Relaxed structures: In2Po5

Sheets with different numbers of layers were taken from layered In2Po5, stacked as in the bulk. Each sheet stands free in vacuum, and its atoms and in-plane lattice relaxed.

In2Po5 (C2/m), relaxed in rVV10 (our DFT code):
{"group": "C2/m", "cell": {"a": 13.758, "b": 4.606, "c": 10.1, "beta": 123.21}, "sites": [["In", "4i", 0.1159, 0.5, 0.4048], ["Po", "2a", 0, 0, 0], ["Po", "4i", 0.1105, 0.5, 0.8942], ["Po", "4i", 0.1789, 0, 0.6307]]}

In2Po5 (C2/m), relaxed in r2SCAN+D3(BJ) (our DFT code):
{"group": "C2/m", "cell": {"a": 13.799, "b": 4.491, "c": 10.195, "beta": 124.08}, "sites": [["In", "4i", 0.1177, 0.5, 0.4031], ["Po", "2a", 0, 0, 0], ["Po", "4i", 0.1046, 0.5, 0.8912], ["Po", "4i", 0.1796, 0, 0.6241]]}

In2Po5 (C2/m), relaxed in r2SCAN+D4 (our DFT code):
{"group": "C2/m", "cell": {"a": 13.88, "b": 4.497, "c": 10.261, "beta": 124.2}, "sites": [["In", "4i", 0.118, 0.5, 0.4029], ["Po", "2a", 0, 0, 0], ["Po", "4i", 0.1033, 0.5, 0.8908], ["Po", "4i", 0.1796, 0, 0.6227]]}

In2Po5 (C2/m), relaxed in LDA (CP2K):
{"group": "C2/m", "cell": {"a": 13.479, "b": 4.487, "c": 9.876, "beta": 123.44}, "sites": [["In", "4i", 0.1168, 0.5, 0.4037], ["Po", "2a", 0, 0, 0], ["Po", "4i", 0.11, 0.5, 0.8927], ["Po", "4i", 0.1787, 0, 0.6275]]}

A sheet of In2Po5 (C2/m), 1 layer, relaxed in HSE06+D3 (VASP):
7
Lattice="8.819 0.0751 0 -1.1603 4.2981 0 0 0 17.4415" pbc="T T F"
Po 7.63 2.06 6.567
Po 2.767 3.053 6.924
In 5.077 1.371 7.569
Po 0 0 8.721
In 2.581 3.003 9.872
Po 4.891 1.32 10.517
Po 0.029 2.313 10.874

A sheet of In2Po5 (C2/m), 1 layer, relaxed in rVV10 (our DFT code):
7
Lattice="8.777 0.0099 0 -1.1874 4.3985 0 0 0 17.4415" pbc="T T F"
Po 7.654 2.066 6.5
Po 2.639 3.072 6.923
In 5.021 1.355 7.485
Po 0 0 8.721
In 2.569 3.053 9.956
Po 4.951 1.337 10.518
Po -0.064 2.342 10.941

A sheet of In2Po5 (C2/m), 1 layer, relaxed in r2SCAN+D3(BJ) (our DFT code):
7
Lattice="8.791 0.0609 0 -1.1637 4.3107 0 0 0 17.4415" pbc="T T F"
Po 7.609 2.054 6.542
Po 2.731 3.05 6.927
In 5.052 1.364 7.556
Po 0 0 8.721
In 2.575 3.008 9.886
Po 4.896 1.322 10.515
Po 0.019 2.317 10.899

A sheet of In2Po5 (C2/m), 1 layer, relaxed in r2SCAN+D4 (our DFT code):
7
Lattice="8.8157 0.0646 0 -1.1652 4.3161 0 0 0 17.4415" pbc="T T F"
Po 7.625 2.058 6.546
Po 2.745 3.056 6.926
In 5.066 1.368 7.556
Po 0 0 8.721
In 2.585 3.013 9.885
Po 4.906 1.324 10.515
Po 0.026 2.322 10.895

A sheet of In2Po5 (C2/m), 1 layer, relaxed in LDA (CP2K):
7
Lattice="8.5627 0.0157 0 -1.1554 4.2799 0 0 0 17.4415" pbc="T T F"
Po 7.45 2.011 6.542
Po 2.593 2.996 6.976
In 4.904 1.324 7.538
Po 0 0 8.721
In 2.503 2.972 9.903
Po 4.814 1.3 10.465
Po -0.043 2.284 10.899

A sheet of In2Po5 (C2/m), 2 layers, relaxed in HSE06+D3 (VASP):
14
Lattice="8.7987 0.0665 0 -1.1619 4.304 0 0 0 24.2274" pbc="T T F"
Po 7.544 2.037 6.509
Po 2.68 3.032 6.847
In 4.989 1.347 7.499
Po 7.562 4.35 8.664
In 2.499 2.984 9.79
Po 4.806 1.297 10.449
Po -0.055 2.294 10.817
Po 6.055 3.944 13.411
Po 2.356 0.636 13.779
In 3.501 3.254 14.438
Po 7.237 1.954 15.563
In 2.173 0.587 16.729
Po 3.321 3.205 17.381
Po 7.255 4.268 17.719

A sheet of In2Po5 (C2/m), 2 layers, relaxed in rVV10 (our DFT code):
14
Lattice="8.8162 0.0079 0 -1.1938 4.422 0 0 0 24.2274" pbc="T T F"
Po 7.67 2.071 6.491
Po 2.648 3.087 6.855
In 5.027 1.357 7.46
Po 7.6 4.424 8.709
In 2.539 3.058 9.877
Po 4.903 1.324 10.502
Po -0.079 2.351 10.933
Po 6.048 4.005 13.294
Po 2.261 0.61 13.725
In 3.431 3.298 14.35
Po 7.186 1.94 15.518
In 2.136 0.577 16.767
Po 3.322 3.269 17.372
Po 7.116 4.293 17.737

A sheet of In2Po5 (C2/m), 2 layers, relaxed in r2SCAN+D3(BJ) (our DFT code):
14
Lattice="8.8028 0.0573 0 -1.1671 4.3232 0 0 0 24.2274" pbc="T T F"
Po 7.55 2.038 6.509
Po 2.671 3.04 6.869
In 4.989 1.347 7.513
Po 7.566 4.362 8.685
In 2.504 2.995 9.822
Po 4.821 1.301 10.472
Po -0.052 2.305 10.858
Po 6.048 3.952 13.37
Po 2.343 0.633 13.755
In 3.492 3.262 14.406
Po 7.234 1.953 15.543
In 2.175 0.587 16.714
Po 3.326 3.217 17.358
Po 7.249 4.276 17.718

A sheet of In2Po5 (C2/m), 2 layers, relaxed in r2SCAN+D4 (our DFT code):
14
Lattice="8.8375 0.0639 0 -1.1685 4.3284 0 0 0 24.2274" pbc="T T F"
Po 7.562 2.042 6.497
Po 2.68 3.045 6.852
In 4.998 1.349 7.496
Po 7.59 4.371 8.669
In 2.51 3 9.807
Po 4.826 1.303 10.459
Po -0.05 2.309 10.841
Po 6.074 3.962 13.387
Po 2.367 0.639 13.768
In 3.515 3.271 14.42
Po 7.272 1.963 15.559
In 2.196 0.593 16.731
Po 3.345 3.225 17.375
Po 7.3 4.293 17.731

A sheet of In2Po5 (C2/m), 2 layers, relaxed in LDA (CP2K):
14
Lattice="8.6015 0.0129 0 -1.1621 4.3047 0 0 0 24.2274" pbc="T T F"
Po 7.441 2.009 6.591
Po 2.587 3.008 6.993
In 4.891 1.32 7.59
Po 7.404 4.308 8.762
In 2.46 2.973 9.912
Po 4.755 1.284 10.529
Po -0.082 2.287 10.944
Po 5.911 3.905 13.284
Po 2.235 0.603 13.698
In 3.368 3.219 14.315
Po 7.026 1.897 15.466
In 2.099 0.567 16.637
Po 3.241 3.184 17.234
Po 6.988 4.196 17.636
